Relaxed structures from a DFT study of interstitial H in amorphous In-Ga-Sn oxide (In:Ga:Sn = 4:1:1)

They can include metastable forms and reference structures, such as a clean host or a free molecule. Learned potentials proposed many of the starting structures, and made any amorphous part.

A periodic cell (Ga10HIn40O95Sn10, charge +1), relaxed in r2SCAN:
156
Lattice="12.6708 0 0 0 12.6708 0 0 0 12.6708" pbc="T T T"
O 2.834 1.625 0.119
O 7.958 6.044 0.115
O 10.529 10.496 0.092
In 12.558 4.206 0.211
In 0.558 7.517 0.211
In 1.736 10.485 0.153
Ga 3.433 3.369 0.286
O 5.245 6.317 0.348
In 9.909 7.03 0.264
O 7.636 1.285 0.389
In 9.533 2.545 0.55
Sn 6.483 4.68 0.668
O 7.51 10.743 0.692
In 5.303 10.498 0.998
O 4.799 12.632 0.951
Ga 1.211 1.322 1.059
O 5.095 3.234 1.089
O 1.982 3.976 1.203
O 1.229 12.172 1.276
O 2.792 7.11 1.388
O 10.327 0.889 1.503
O 8.049 3.661 1.541
In 8.658 12.346 1.548
O 11.138 3.49 1.567
O 0.121 5.913 1.564
O 6.506 8.22 1.569
O 0.487 9.236 1.569
O 3.325 9.996 1.609
In 6.022 1.458 1.808
O 9.993 8.039 2.032
In 11.169 9.988 2.089
Sn 2.023 5.553 2.492
In 5.079 6.934 2.457
H 3.913 12.633 2.462
In 7.771 9.538 2.625
O 0.755 1.619 2.838
O 6.405 5.198 2.803
O 9.363 10.863 2.848
In 2.197 8.736 2.884
O 6.007 10.653 2.943
O 7.391 0.516 2.998
In 11.526 4.774 3.105
Ga 8.103 4.556 3.166
O 3.911 5.236 3.174
In 11.255 1.175 3.332
In 1.401 12.146 3.42
O 3.578 12.543 3.39
O 11.978 11.815 3.533
O 9.557 5.538 3.58
O 0.883 4.58 3.838
O 5.589 2.198 3.857
O 4.306 8.276 3.885
Ga 4.925 3.925 4.001
O 1.817 6.992 3.964
Sn 10.048 7.554 4.076
O 11.188 9.217 4.085
O 11.784 6.552 4.178
O 8.095 8.204 4.151
In 4.47 10.536 4.225
Ga 7.734 1.532 4.442
O 2.15 10.317 4.354
O 11.565 2.984 4.481
O 8.26 3.319 4.491
O 9.582 0.923 4.635
In 1.175 2.76 4.772
O 3.321 3.089 4.951
O 1.676 0.695 5.234
In 3.993 1.078 5.203
In 10.953 10.898 5.222
Sn 0.588 6.173 5.423
In 9.983 3.718 5.716
O 5.483 4.606 5.684
In 4.653 7.717 5.851
O 5.936 9.5 5.865
O 4.547 11.831 5.886
O 9.722 7.564 6.083
In 7.821 8.529 6.187
O 11.569 0.083 6.286
O 7.561 1.144 6.25
O 1.551 4.619 6.363
In 1.486 9.863 6.362
O 11.591 5.078 6.513
O 9.248 11.218 6.537
Sn 9.573 0.582 6.633
O 1.044 7.695 6.592
In 3.637 4.399 6.721
O 12.149 10.026 6.673
Ga 0.609 0.399 6.804
O 6.483 6.978 6.804
O 3.414 9.217 6.795
O 8.644 4.886 6.85
Ga 6.852 5.137 6.858
O 4.408 1.677 7.249
O 10.234 2.369 7.294
O 3.788 6.486 7.305
O 1.056 2.108 7.394
Sn 4.942 10.473 7.378
In 10.114 6.232 7.609
O 1.532 11.734 7.648
In 6.273 0.887 7.835
In 0.174 3.994 7.949
O 8.527 9.008 8.076
O 6.607 11.504 8.149
In 2.167 7.48 8.344
O 9.047 0.313 8.643
O 6.115 4.923 8.559
In 11.877 9.306 8.555
Sn 8.678 10.97 8.559
In 2.858 1.861 8.706
O 11.457 7.346 8.742
O 3.51 3.935 8.75
O 5.42 8.976 8.76
O 1.059 5.756 8.928
In 5.337 6.868 8.922
O 1.345 9.348 8.884
O 3.961 11.259 8.981
O 11.22 4.186 9.27
O 6.912 2.05 9.396
In 10.258 2.241 9.361
O 10.49 10.514 9.478
O 9.19 6.227 9.604
Sn 2.004 11.191 9.617
O 1.241 3.163 9.891
In 8.256 8.09 9.898
O 1.918 0.536 10.036
In 5.415 3.5 9.956
O 11.671 0.906 10.101
O 3.438 6.743 10.074
Sn 2.319 4.899 10.238
O 4.272 1.772 10.344
In 11.707 6.039 10.345
O 7.783 10.235 10.309
In 5.576 10.402 10.307
O 6.566 7.114 10.605
Ga 0.568 1.633 10.684
In 7.623 0.904 11.001
In 8.626 4.797 10.976
O 0.508 11.057 11.037
O 9.199 2.683 11.104
In 11.191 11.718 11.108
O 5.89 12.284 11.132
O 6.752 4.005 11.477
O 3.788 4.331 11.45
O 3.223 11.253 11.456
O 9.153 12.239 11.487
O 0.864 5.542 11.572
Sn 4.087 0.362 11.728
O 11.521 7.654 11.747
O 1.969 8.601 11.815
O 10.545 5.117 12.01
O 8.548 8.447 12.005
O 5.284 9.098 12.005
Ga 8.744 10.389 12.008
In 3.728 7.585 12.066
O 0.165 2.118 12.42
Ga 6.77 7.627 12.454

A periodic cell (Ga10HIn40O95Sn10, charge +1), relaxed in HSE06:
156
Lattice="12.6708 0 0 0 12.6708 0 0 0 12.6708" pbc="T T T"
O 2.865 1.616 0.149
O 7.949 6.067 0.098
O 10.531 10.477 0.06
In 12.642 4.205 0.234
In 9.894 7.031 0.232
In 0.519 7.537 0.22
In 1.733 10.49 0.157
Ga 3.458 3.363 0.283
O 5.257 6.328 0.34
O 7.631 1.308 0.376
In 9.546 2.587 0.534
Sn 6.499 4.7 0.663
O 7.486 10.761 0.673
O 4.825 12.636 0.947
In 5.288 10.5 1.003
Ga 1.233 1.3 1.058
O 5.128 3.242 1.061
O 2.027 4.003 1.21
O 1.22 12.159 1.294
O 2.881 7.115 1.442
O 10.303 0.95 1.525
O 11.154 3.568 1.515
O 8.074 3.692 1.519
In 8.654 12.376 1.496
O 0.184 5.932 1.562
O 6.488 8.252 1.566
O 0.48 9.238 1.576
O 3.313 10.01 1.612
In 6.023 1.47 1.813
O 10.075 7.977 2.016
In 11.137 9.945 2.065
Sn 2.055 5.566 2.505
In 5.08 6.933 2.455
H 3.907 12.63 2.498
In 7.731 9.588 2.634
O 9.351 10.868 2.746
O 0.754 1.617 2.828
O 6.44 5.242 2.755
In 2.205 8.736 2.875
O 5.976 10.673 2.948
O 7.42 0.553 2.979
In 11.533 4.79 3.099
Ga 8.108 4.559 3.158
O 3.927 5.222 3.207
In 11.256 1.163 3.336
In 1.392 12.137 3.43
O 3.555 12.533 3.41
O 9.564 5.535 3.585
O 11.982 11.837 3.584
O 5.514 2.174 3.833
O 0.889 4.585 3.827
O 4.319 8.268 3.901
O 1.812 7 3.96
Ga 4.861 3.878 4.053
Sn 10.044 7.551 4.065
O 8.122 8.255 4.133
O 11.121 9.244 4.076
O 11.783 6.554 4.188
In 4.455 10.521 4.238
Ga 7.807 1.501 4.448
O 2.141 10.304 4.353
O 11.557 2.988 4.455
O 8.282 3.298 4.464
O 9.623 0.902 4.669
In 1.168 2.754 4.727
O 3.292 3.071 5.006
O 1.658 0.707 5.235
In 3.972 1.056 5.229
In 10.989 10.897 5.258
Sn 0.591 6.183 5.415
In 9.984 3.706 5.72
O 5.462 4.558 5.719
In 4.654 7.732 5.866
O 5.941 9.495 5.879
O 4.526 11.804 5.886
O 9.692 7.525 6.064
In 7.811 8.501 6.175
O 7.587 1.129 6.251
O 11.578 0.058 6.364
O 1.542 4.648 6.358
In 1.5 9.855 6.367
O 11.58 5.064 6.513
O 9.27 11.218 6.542
O 1.065 7.683 6.592
Sn 9.593 0.568 6.664
In 3.609 4.432 6.738
O 12.167 9.973 6.67
Ga 0.625 0.409 6.824
O 8.629 4.866 6.839
O 6.471 6.959 6.77
O 3.421 9.226 6.79
Ga 6.838 5.126 6.874
O 4.412 1.607 7.272
O 10.213 2.364 7.309
O 3.789 6.505 7.32
O 1.064 2.115 7.414
Sn 4.944 10.469 7.383
In 10.102 6.216 7.598
O 1.526 11.712 7.645
In 6.297 0.88 7.83
In 0.185 4.004 7.939
O 8.504 9.005 8.06
O 6.604 11.501 8.132
In 2.159 7.476 8.354
Sn 8.677 10.956 8.542
O 9.041 0.289 8.649
O 6.096 4.935 8.575
In 11.882 9.277 8.553
In 2.871 1.865 8.715
O 3.511 3.928 8.747
O 11.436 7.326 8.747
O 5.43 8.972 8.752
O 1.076 5.75 8.927
In 5.32 6.871 8.939
O 1.341 9.335 8.905
O 3.952 11.21 8.997
O 11.241 4.183 9.262
O 6.888 2.025 9.411
In 10.277 2.259 9.372
O 10.498 10.506 9.446
O 9.126 6.225 9.552
Sn 1.998 11.195 9.616
O 1.248 3.168 9.895
In 8.238 8.093 9.884
O 1.894 0.538 9.991
In 5.418 3.493 9.967
O 11.655 0.919 10.141
O 3.427 6.744 10.089
Sn 2.319 4.893 10.238
In 11.708 6.023 10.347
O 7.794 10.24 10.294
In 5.586 10.39 10.302
O 4.255 1.782 10.377
O 6.545 7.162 10.604
Ga 0.571 1.637 10.678
In 7.626 0.893 11.004
In 8.615 4.816 10.958
O 0.508 11.061 11.03
O 9.198 2.699 11.093
In 11.183 11.696 11.081
O 5.884 12.279 11.106
O 3.778 4.326 11.443
O 6.751 4.044 11.464
O 3.189 11.294 11.464
O 9.155 12.241 11.508
O 0.854 5.529 11.558
Sn 4.108 0.359 11.741
O 11.52 7.644 11.734
O 1.968 8.584 11.875
O 10.504 5.15 11.964
O 8.54 8.452 11.989
O 5.252 9.121 12.005
Ga 8.736 10.387 12.009
In 3.73 7.584 12.082
O 0.216 2.126 12.423
Ga 6.764 7.638 12.459

A periodic cell (Ga10HIn40O95Sn10, charge -1), relaxed in r2SCAN:
156
Lattice="12.6708 0 0 0 12.6708 0 0 0 12.6708" pbc="T T T"
O 2.691 1.431 0.119
O 10.554 10.429 0.105
In 1.651 10.497 0.134
In 12.457 4.198 0.248
O 7.898 5.98 0.173
In 0.514 7.503 0.282
O 7.628 1.269 0.42
Ga 3.313 3.176 0.376
O 5.216 6.264 0.406
In 9.86 6.999 0.356
In 9.468 2.464 0.58
Sn 6.36 4.516 0.721
O 7.518 10.723 0.711
Ga 0.892 1.046 0.751
O 4.769 12.419 0.821
In 5.351 10.372 0.995
O 4.98 3.022 1.212
O 1.894 3.924 1.229
O 2.547 7.031 1.248
O 3.406 9.572 1.247
O 8.036 3.673 1.538
O 6.522 8.219 1.543
O 10.254 0.813 1.565
O 11.079 3.402 1.632
O 0.011 5.856 1.626
O 0.495 9.27 1.603
H 2.001 11.728 1.696
In 8.479 12.402 1.653
O 9.957 8.107 2.062
In 11.174 10.095 2.13
In 5.383 1.078 2.277
O 0.653 1.359 2.531
Sn 1.986 5.509 2.462
In 5.165 6.904 2.479
In 7.806 9.505 2.631
O 6.375 5.125 2.874
In 2.279 8.757 2.856
O 9.323 10.899 2.876
O 5.97 10.582 2.966
O 7.198 0.526 3.09
Ga 8.124 4.548 3.147
In 11.519 4.708 3.145
O 3.887 5.241 3.116
In 11.281 1.11 3.339
In 1.585 12.258 3.397
O 3.847 0.077 3.542
O 9.56 5.583 3.468
O 12.077 11.764 3.576
O 0.905 4.571 3.902
O 1.777 7.009 3.869
O 4.356 8.208 3.865
Ga 4.949 4.03 4.047
O 5.641 2.31 4.08
Sn 10.067 7.556 4.061
O 11.212 9.214 4.097
O 11.755 6.489 4.247
O 8.097 8.156 4.165
O 2.258 10.374 4.276
In 4.532 10.715 4.38
Ga 7.673 1.61 4.464
O 11.621 2.941 4.537
O 8.315 3.37 4.523
O 9.547 0.949 4.616
In 1.184 2.898 5.076
O 3.347 3.211 5.056
O 1.651 0.814 5.17
In 4.015 1.186 5.322
In 11.077 10.836 5.326
Sn 0.645 6.197 5.394
O 5.511 4.793 5.693
In 10.023 3.726 5.777
In 4.802 7.764 5.84
O 6.106 9.573 5.865
O 4.866 12.038 6.046
O 9.805 7.625 6.081
In 7.93 8.597 6.205
O 11.577 0.075 6.285
O 7.567 1.186 6.278
O 3.629 9.471 6.383
In 1.578 9.824 6.357
O 1.603 4.705 6.454
O 1.225 7.67 6.538
Sn 9.557 0.561 6.606
O 11.629 5.089 6.569
O 9.303 11.176 6.56
Ga 0.622 0.412 6.751
In 3.729 4.477 6.815
O 12.25 9.998 6.808
O 8.719 4.976 6.878
Ga 6.92 5.214 6.887
O 6.573 7.048 6.863
O 4.425 1.832 7.329
O 1.03 2.173 7.296
O 10.228 2.35 7.299
O 3.871 6.59 7.349
Sn 5.069 10.503 7.383
O 1.691 11.801 7.468
In 10.216 6.345 7.632
In 6.253 0.833 7.827
In 0.184 4.041 8.032
O 8.524 8.996 8.128
O 6.708 11.478 8.218
In 2.185 7.373 8.398
O 6.12 4.903 8.546
O 9.075 0.311 8.611
O 1.731 9.342 8.601
Sn 8.743 10.963 8.631
In 2.846 1.926 8.734
O 3.539 4.012 8.839
O 11.584 7.441 8.799
O 5.323 8.964 8.753
In 12.068 9.456 8.817
O 4.066 11.355 8.935
O 1.087 5.739 9.02
In 5.361 6.864 8.997
O 11.239 4.16 9.343
O 6.886 1.984 9.417
In 10.196 2.226 9.371
Sn 2.088 11.207 9.444
O 10.394 10.408 9.634
O 9.327 6.223 9.67
O 1.277 3.152 9.833
O 1.838 0.528 9.906
O 11.63 0.883 10.006
In 5.41 3.446 9.957
In 8.402 8.102 9.968
O 3.463 6.722 10.204
O 0.294 10.765 10.238
In 5.645 10.372 10.285
O 4.221 1.744 10.368
Sn 2.327 4.902 10.381
In 11.642 6.058 10.4
O 7.786 10.195 10.367
Ga 0.5 1.631 10.585
O 6.701 7.034 10.573
In 7.604 0.869 11.07
O 9.16 2.713 11.112
In 8.579 4.818 11.052
O 5.864 12.263 11.062
In 11.305 11.741 11.221
O 3.07 11.234 11.353
O 6.685 3.981 11.5
O 9.19 12.221 11.451
O 3.732 4.179 11.569
O 0.801 5.53 11.618
Sn 4.054 0.284 11.693
O 1.778 8.652 11.723
O 11.469 7.632 11.831
O 5.337 9.025 11.927
Ga 8.794 10.399 12.04
O 10.498 5.109 12.09
O 8.544 8.414 12.068
In 3.61 7.788 12.181
O 0.066 2.244 12.261
Ga 6.753 7.532 12.438
O 0.334 12.179 12.576

A periodic cell (Ga10HIn40O95Sn10, charge -1), relaxed in HSE06:
156
Lattice="12.6708 0 0 0 12.6708 0 0 0 12.6708" pbc="T T T"
O 2.713 1.425 0.128
O 10.55 10.427 0.103
In 12.49 4.209 0.238
O 7.913 5.988 0.164
In 1.656 10.51 0.157
In 9.869 7.013 0.325
In 0.518 7.519 0.303
O 7.674 1.285 0.377
Ga 3.329 3.175 0.362
O 5.241 6.248 0.433
In 9.475 2.486 0.569
Ga 0.904 1.034 0.74
Sn 6.376 4.513 0.723
O 7.493 10.734 0.701
O 4.799 12.438 0.818
In 5.333 10.386 0.998
O 4.998 3.022 1.193
O 1.925 3.938 1.22
O 2.573 7.035 1.246
O 3.389 9.615 1.277
O 8.049 3.694 1.531
O 10.228 0.862 1.602
O 11.076 3.467 1.583
O 0.053 5.855 1.617
O 6.524 8.221 1.554
O 0.492 9.274 1.62
In 8.474 12.419 1.618
H 1.992 11.76 1.705
O 10.04 8.035 2.063
In 11.145 10.047 2.127
In 5.35 1.08 2.305
O 0.63 1.335 2.513
Sn 2.005 5.509 2.454
In 5.186 6.883 2.493
In 7.754 9.542 2.659
O 9.3 10.892 2.804
O 6.385 5.11 2.891
In 2.286 8.757 2.856
O 5.926 10.581 2.974
O 7.196 0.551 3.055
In 11.53 4.713 3.135
O 3.893 5.228 3.131
Ga 8.131 4.525 3.162
In 11.28 1.09 3.354
In 1.563 12.259 3.408
O 9.566 5.544 3.543
O 3.827 0.083 3.559
O 12.074 11.765 3.615
O 1.778 7.008 3.845
O 0.911 4.572 3.89
O 4.367 8.168 3.873
O 5.601 2.296 4.082
Ga 4.944 4.02 4.073
Sn 10.064 7.542 4.067
O 11.139 9.235 4.111
O 11.765 6.497 4.234
O 8.12 8.188 4.156
O 2.259 10.369 4.276
In 4.497 10.726 4.385
Ga 7.715 1.56 4.464
O 11.61 2.944 4.517
O 8.33 3.321 4.512
O 9.564 0.9 4.64
In 1.181 2.912 5.081
O 3.336 3.204 5.103
O 1.633 0.83 5.163
In 4.012 1.183 5.338
Sn 0.652 6.21 5.368
In 11.094 10.842 5.353
O 5.505 4.749 5.731
In 10.018 3.724 5.774
In 4.809 7.78 5.85
O 6.115 9.562 5.883
O 4.842 12.012 6.036
O 9.776 7.571 6.08
In 7.924 8.562 6.208
O 11.582 0.065 6.341
O 7.573 1.148 6.275
O 1.593 4.735 6.435
O 3.635 9.474 6.384
In 1.591 9.825 6.369
O 1.244 7.668 6.513
Sn 9.566 0.55 6.631
O 11.618 5.078 6.558
O 9.324 11.178 6.579
Ga 0.632 0.427 6.754
In 3.704 4.509 6.815
O 6.564 7.029 6.837
O 12.265 9.967 6.799
O 8.705 4.947 6.89
Ga 6.91 5.203 6.915
O 4.429 1.76 7.35
O 1.027 2.198 7.278
O 10.197 2.349 7.302
O 3.875 6.605 7.355
Sn 5.074 10.501 7.383
O 1.684 11.793 7.457
In 10.212 6.313 7.639
In 6.277 0.833 7.836
In 0.193 4.064 8.018
O 8.508 8.998 8.124
O 6.701 11.481 8.21
In 2.182 7.379 8.379
O 9.06 0.299 8.62
O 6.119 4.925 8.582
O 1.728 9.335 8.604
Sn 8.737 10.955 8.625
In 2.863 1.935 8.74
O 5.341 8.96 8.747
O 3.551 4.005 8.823
O 11.578 7.431 8.796
In 12.054 9.449 8.8
O 4.053 11.307 8.943
O 1.119 5.74 8.999
In 5.343 6.868 9.017
O 11.25 4.187 9.316
O 6.871 1.972 9.436
In 10.214 2.256 9.369
Sn 2.078 11.213 9.434
O 10.389 10.406 9.613
O 9.292 6.234 9.659
O 1.284 3.161 9.813
O 1.817 0.539 9.852
O 11.614 0.908 10.039
In 5.416 3.445 9.974
In 8.372 8.105 9.96
O 3.455 6.725 10.212
O 0.278 10.778 10.188
In 5.646 10.359 10.284
O 4.216 1.749 10.387
Sn 2.33 4.902 10.366
In 11.648 6.071 10.402
O 7.782 10.195 10.359
Ga 0.505 1.642 10.572
O 6.67 7.082 10.589
O 5.857 12.254 11.05
In 7.616 0.843 11.054
O 9.181 2.744 11.098
In 8.59 4.83 11.054
In 11.303 11.725 11.205
O 3.034 11.276 11.354
O 9.193 12.204 11.449
O 6.691 4.013 11.498
O 3.725 4.178 11.549
O 0.804 5.524 11.591
Sn 4.067 0.283 11.698
O 11.496 7.634 11.835
O 1.781 8.67 11.761
O 5.301 9.044 11.944
Ga 8.786 10.395 12.046
O 10.508 5.142 12.055
O 8.545 8.418 12.058
In 3.602 7.792 12.177
O 0.119 2.26 12.254
Ga 6.76 7.528 12.458
O 0.335 12.172 12.56

A periodic cell (Ga10In40O95Sn10), relaxed in r2SCAN:
155
Lattice="12.6708 0 0 0 12.6708 0 0 0 12.6708" pbc="T T T"
O 2.721 1.458 0.076
O 7.92 5.982 0.112
O 10.533 10.417 0.063
O 0.412 12.115 0.089
In 12.504 4.207 0.205
In 0.5 7.495 0.212
Ga 3.347 3.208 0.326
O 5.243 6.221 0.331
In 9.872 7.009 0.284
O 7.643 1.301 0.395
In 9.505 2.464 0.556
Ga 0.952 1.079 0.716
Sn 6.41 4.501 0.685
O 7.458 10.728 0.665
O 4.81 12.48 0.729
In 5.224 10.411 0.964
O 5 3.041 1.171
O 1.934 3.964 1.188
O 2.788 7.122 1.33
O 10.266 0.81 1.545
O 8.095 3.698 1.511
O 6.462 8.204 1.517
O 0.455 9.249 1.51
O 3.152 10.123 1.48
O 11.145 3.406 1.592
O 0.089 5.897 1.568
In 8.464 12.406 1.599
O 10.011 8.059 2.014
In 11.148 10.071 2.082
In 5.363 1.082 2.231
Sn 2.01 5.547 2.439
In 5.064 6.899 2.41
O 0.746 1.285 2.51
In 7.723 9.536 2.593
O 6.363 5.115 2.817
In 2.204 8.795 2.817
O 9.296 10.883 2.8
O 5.912 10.619 2.903
O 7.178 0.516 3.044
Ga 8.11 4.548 3.138
In 11.524 4.72 3.107
O 3.88 5.246 3.15
In 11.28 1.091 3.322
O 3.725 0.075 3.45
O 9.558 5.549 3.517
In 1.555 12.27 3.486
O 12.088 11.759 3.55
O 0.903 4.581 3.848
O 1.768 7.036 3.846
O 4.322 8.275 3.805
O 5.602 2.275 4.037
Ga 4.962 4.013 4.012
Sn 10.052 7.56 4.016
O 8.095 8.188 4.11
O 11.2 9.224 4.06
O 11.76 6.514 4.172
O 2.16 10.398 4.276
In 4.449 10.672 4.294
Ga 7.662 1.582 4.426
O 11.627 2.927 4.492
O 8.278 3.349 4.501
O 9.534 0.935 4.575
O 3.337 3.196 5.034
In 1.18 2.918 5.051
O 1.633 0.838 5.203
In 4.003 1.168 5.276
In 11.065 10.811 5.323
Sn 0.619 6.207 5.353
In 10.004 3.725 5.728
O 5.522 4.754 5.66
In 4.779 7.78 5.771
O 6.083 9.56 5.82
O 4.795 11.992 5.929
O 9.788 7.638 6.032
O 11.555 0.066 6.243
O 7.55 1.165 6.242
In 7.915 8.609 6.163
O 1.578 4.708 6.406
O 3.586 9.462 6.357
In 1.537 9.827 6.356
O 11.604 5.101 6.514
O 1.182 7.677 6.507
O 9.283 11.167 6.528
Sn 9.536 0.554 6.566
Ga 0.579 0.43 6.756
In 3.713 4.487 6.752
O 8.714 4.976 6.842
Ga 6.919 5.206 6.841
O 6.556 7.044 6.812
O 12.216 9.993 6.829
O 4.431 1.769 7.293
O 0.999 2.178 7.299
O 10.225 2.342 7.255
O 3.854 6.591 7.266
Sn 5.048 10.517 7.32
O 1.628 11.803 7.476
In 10.187 6.363 7.587
In 6.273 0.842 7.833
In 0.147 4.045 7.977
O 8.528 8.983 8.099
O 6.7 11.475 8.144
In 2.175 7.366 8.331
O 6.128 4.92 8.511
O 9.062 0.309 8.579
O 1.688 9.331 8.609
Sn 8.732 10.955 8.596
In 2.848 1.908 8.677
O 5.29 8.981 8.707
O 3.533 3.991 8.766
O 11.562 7.435 8.76
In 12.065 9.443 8.844
In 5.384 6.884 8.892
O 4.047 11.368 8.873
O 1.063 5.736 8.966
In 10.193 2.186 9.329
O 11.227 4.134 9.314
O 6.91 2.014 9.397
Sn 2.087 11.208 9.417
O 9.297 6.221 9.642
O 10.413 10.455 9.601
O 1.268 3.148 9.79
O 1.849 0.527 9.905
In 5.42 3.474 9.916
In 8.368 8.096 9.942
O 11.637 0.846 10.008
O 3.477 6.663 10.076
O 4.217 1.784 10.318
Sn 2.319 4.867 10.291
In 11.648 6.042 10.342
O 7.764 10.198 10.328
In 5.604 10.352 10.266
O 0.347 10.71 10.371
Ga 0.5 1.643 10.541
O 6.617 7.127 10.556
In 8.623 4.78 11.014
O 5.857 12.279 10.957
In 7.598 0.882 11.053
O 9.201 2.693 11.091
In 11.297 11.73 11.231
O 3.102 11.23 11.301
O 9.178 12.226 11.446
O 6.715 3.971 11.461
O 3.736 4.221 11.514
Sn 4.059 0.306 11.614
O 0.834 5.535 11.57
O 11.475 7.647 11.741
O 1.893 8.525 11.727
In 3.687 7.531 12.033
O 8.527 8.426 12.044
O 5.201 9.051 11.957
Ga 8.753 10.409 12.014
O 10.54 5.112 12.055
O 0.079 2.227 12.232
Ga 6.765 7.53 12.432
In 1.624 10.417 12.64

A periodic cell (Ga10HIn40O95Sn10, charge +1), relaxed in r2SCAN:
156
Lattice="12.6708 0 0 0 12.6708 0 0 0 12.6708" pbc="T T T"
O 2.864 1.615 0.133
O 7.956 6.038 0.107
In 1.588 10.496 0.056
O 10.58 10.517 0.078
In 12.605 4.196 0.22
In 0.556 7.515 0.215
Ga 3.454 3.362 0.285
O 5.247 6.306 0.346
In 9.91 7.038 0.274
O 7.576 1.281 0.448
In 9.53 2.537 0.564
Sn 6.482 4.645 0.679
O 7.594 10.74 0.694
O 4.811 12.53 0.837
In 5.457 10.502 0.94
Ga 1.25 1.289 1.068
O 5.096 3.2 1.121
O 2.018 4.024 1.195
O 1.276 12.139 1.298
O 10.31 0.893 1.534
O 11.161 3.501 1.549
O 8.098 3.706 1.53
O 2.853 7.212 1.454
O 6.52 8.236 1.533
O 0.158 5.936 1.571
O 0.514 9.249 1.573
O 3.326 10.18 1.633
In 8.614 12.385 1.621
In 5.844 1.323 1.885
H 3.271 11.114 1.925
O 9.957 8.09 2.033
In 11.191 10.044 2.1
Sn 2.053 5.588 2.502
In 5.09 6.965 2.453
In 7.853 9.494 2.599
O 0.776 1.623 2.833
O 6.418 5.227 2.779
O 6.067 10.599 2.908
O 9.386 10.889 2.875
In 2.172 8.755 2.964
O 7.311 0.482 3.054
In 11.531 4.783 3.092
Ga 8.112 4.588 3.157
O 3.933 5.264 3.177
In 11.256 1.171 3.357
In 1.463 12.21 3.493
O 3.609 12.507 3.508
O 9.574 5.563 3.559
O 12.014 11.832 3.552
O 0.888 4.602 3.82
O 5.622 2.224 3.884
O 4.293 8.351 3.85
Ga 4.922 3.932 4.002
O 1.844 6.986 4.014
Sn 10.067 7.565 4.085
O 11.212 9.227 4.079
O 11.803 6.565 4.166
O 8.101 8.182 4.153
In 4.582 10.685 4.258
Ga 7.652 1.59 4.444
O 2.103 10.312 4.381
O 11.566 3.002 4.469
O 8.236 3.363 4.494
O 9.54 0.987 4.624
In 1.173 2.791 4.744
O 3.322 3.105 4.921
In 3.94 1.063 5.203
In 10.951 10.9 5.233
O 1.605 0.775 5.301
Sn 0.579 6.154 5.439
In 9.973 3.717 5.706
O 5.482 4.607 5.681
In 4.616 7.735 5.814
O 5.924 9.5 5.853
O 4.659 11.887 6.001
O 9.735 7.582 6.088
In 7.814 8.526 6.182
O 11.526 0.09 6.285
O 7.523 1.172 6.258
O 1.536 4.573 6.363
In 1.461 9.855 6.372
O 11.589 5.086 6.514
O 9.217 11.221 6.514
Sn 9.526 0.595 6.611
O 1.017 7.685 6.602
In 3.641 4.371 6.72
O 12.127 10.028 6.7
Ga 0.548 0.422 6.849
O 8.645 4.908 6.833
Ga 6.851 5.142 6.839
O 6.461 6.982 6.781
O 3.396 9.21 6.816
O 4.364 1.735 7.24
O 10.212 2.378 7.284
O 3.779 6.478 7.274
Sn 4.945 10.449 7.395
O 0.992 2.085 7.532
In 10.11 6.238 7.614
O 1.507 11.743 7.645
In 6.21 0.861 7.819
In 0.156 3.998 7.969
O 8.508 9.009 8.07
O 6.614 11.489 8.175
In 2.174 7.478 8.328
O 6.118 4.918 8.545
Sn 8.672 10.976 8.548
O 9.071 0.312 8.626
In 11.878 9.307 8.586
In 2.834 1.879 8.723
O 3.502 3.952 8.76
O 11.437 7.351 8.766
O 5.423 8.96 8.757
O 1.057 5.76 8.934
In 5.342 6.857 8.893
O 1.348 9.34 8.887
O 3.962 11.253 8.986
In 10.223 2.236 9.349
O 11.198 4.19 9.279
O 6.893 2.017 9.388
O 10.472 10.514 9.48
O 9.169 6.218 9.6
Sn 2.003 11.195 9.589
In 5.422 3.493 9.944
In 8.268 8.089 9.897
O 1.239 3.19 9.95
O 1.92 0.535 10.066
O 11.669 0.937 10.098
O 3.444 6.75 10.062
Sn 2.327 4.91 10.246
O 4.258 1.778 10.339
O 7.804 10.226 10.317
In 5.609 10.386 10.287
In 11.706 6.039 10.358
O 6.553 7.137 10.595
Ga 0.567 1.646 10.695
In 7.583 0.921 11.049
In 8.634 4.792 10.991
O 0.452 11.04 10.964
O 9.19 2.675 11.119
In 11.161 11.767 11.073
O 5.873 12.274 11.07
O 3.151 11.231 11.441
O 6.75 3.997 11.476
O 3.802 4.341 11.456
O 9.141 12.26 11.478
O 0.874 5.565 11.585
Sn 4.057 0.33 11.679
O 11.524 7.67 11.757
O 1.988 8.594 11.851
O 10.552 5.135 12.015
In 3.75 7.561 12.046
O 8.566 8.446 12.002
O 5.264 9.111 12.003
Ga 8.798 10.396 11.996
O 0.188 2.095 12.446
Ga 6.787 7.592 12.441
